Relaxed crystal structures

MoB (I41/amd), no spin, relaxed in r2SCAN:
{"group": "I4_1/amd", "origin": 2, "cell": {"a": 3.116, "c": 16.962}, "sites": [["Mo", "8e", 0, 0.25, 0.1782], ["B", "8e", 0, 0.25, 0.0304]]}

ReOs (Pnma), relaxed in r2SCAN:
{"group": "Pnma", "cell": {"a": 4.775, "b": 4.359, "c": 5.506}, "sites": [["Re", "4c", 0.0845, 0.25, 0.124], ["Os", "4c", 0.0843, 0.25, 0.6261]]}

WOs (Pnma), relaxed in r2SCAN:
{"group": "Pnma", "cell": {"a": 4.939, "b": 4.435, "c": 5.505}, "sites": [["W", "4c", 0.1157, 0.25, 0.1125], ["Os", "4c", 0.0875, 0.25, 0.6296]]}

WOs (Pmma), no spin, relaxed in r2SCAN:
{"group": "Pmma", "cell": {"a": 4.479, "b": 2.796, "c": 4.785}, "sites": [["W", "2f", 0.25, 0.5, 0.8227], ["Os", "2e", 0.25, 0, 0.3224]]}

ReOs (Pmma), relaxed in r2SCAN:
{"group": "Pmma", "cell": {"a": 4.36, "b": 2.753, "c": 9.55}, "sites": [["Re", "2e", 0.25, 0, 0.082], ["Re", "2f", 0.25, 0.5, 0.335], ["Os", "2e", 0.25, 0, 0.5849], ["Os", "2f", 0.25, 0.5, 0.8327]]}
